Relaxed point defects in Sc5Zr3N8 (R-3m)

Each is one defect in a periodic cell, named by the atoms that it adds and removes. Nearby atoms may have rearranged, and its site needn't be the most stable one. Unless it was free, the lattice is the bulk crystal's, which may come from another functional.

One interstitial B atom (BN32Sc20Zr12), relaxed in r2SCAN with the lattice free:
65
Lattice="6.432 3.7502 -5.2593 6.4363 -3.7119 5.2915 -0.0353 -7.447 -5.2647" pbc="T T T"
Sc 6.419 -5.603 -7.706
N 4.764 -6.507 -6.521
N 8.001 -6.486 -6.54
N 6.402 -3.686 -6.525
N 9.608 -3.663 -6.529
N 7.971 -0.862 -6.537
Zr 6.397 -1.828 -5.25
Zr 3.168 -7.426 -5.243
Sc 6.369 -7.432 -5.217
Zr 9.574 -7.407 -5.247
Zr 4.763 -4.619 -5.244
Zr 8.001 -4.615 -5.218
Zr 11.202 -4.589 -5.242
Sc 9.579 -1.786 -5.242
Zr 7.801 1.095 -5.162
N 6.051 2.157 -4.384
N 9.581 0.071 -3.953
B 4.859 2.808 -3.974
N 4.785 -8.352 -3.943
N 1.79 -8.252 -3.858
N 3.172 -5.537 -3.932
N 6.374 -5.544 -3.927
N 9.589 -5.526 -3.926
N 4.765 -2.792 -3.937
N 7.989 -2.775 -3.94
N 6.396 -0.198 -3.86
Sc 3.18 -9.283 -2.615
Sc 6.363 -9.26 -2.634
Sc 1.587 -6.498 -2.625
Sc 4.781 -6.474 -2.608
Sc 7.986 -6.483 -2.607
Sc 11.204 -6.421 -2.574
Sc 3.142 -3.69 -2.597
Sc 6.373 -3.707 -2.607
Sc 9.586 -3.688 -2.63
Sc 4.792 -0.929 -2.63
Sc 8.008 -0.92 -2.614
Sc 11.228 -0.898 -2.624
N 4.761 -10.174 -1.331
N 8.006 -10.187 -1.301
N 6.375 -7.407 -1.296
N 9.588 -7.409 -1.259
N 4.767 -4.618 -1.289
N 7.973 -4.619 -1.289
N 11.201 -4.642 -1.3
N 6.378 -1.864 -1.272
N 3.143 -1.842 -1.274
N 9.575 -1.847 -1.333
Sc 6.396 -11.018 -0.082
Zr 7.996 -8.321 0.025
Zr 6.374 -5.553 0.002
Sc 9.586 -5.57 0.03
Zr 4.748 -2.766 0.022
Zr 7.989 -2.765 0.02
Zr 11.141 -2.828 -0.043
N 6.405 -9.239 1.324
N 4.767 -6.492 1.296
N 7.992 -6.49 1.319
N 6.377 -3.689 1.303
N 9.583 -3.73 1.327
N 8.002 -0.907 1.33
Sc 6.4 -7.414 2.647
Sc 7.999 -4.641 2.637
Sc 9.588 -1.851 2.682
N 6.398 -5.578 3.748
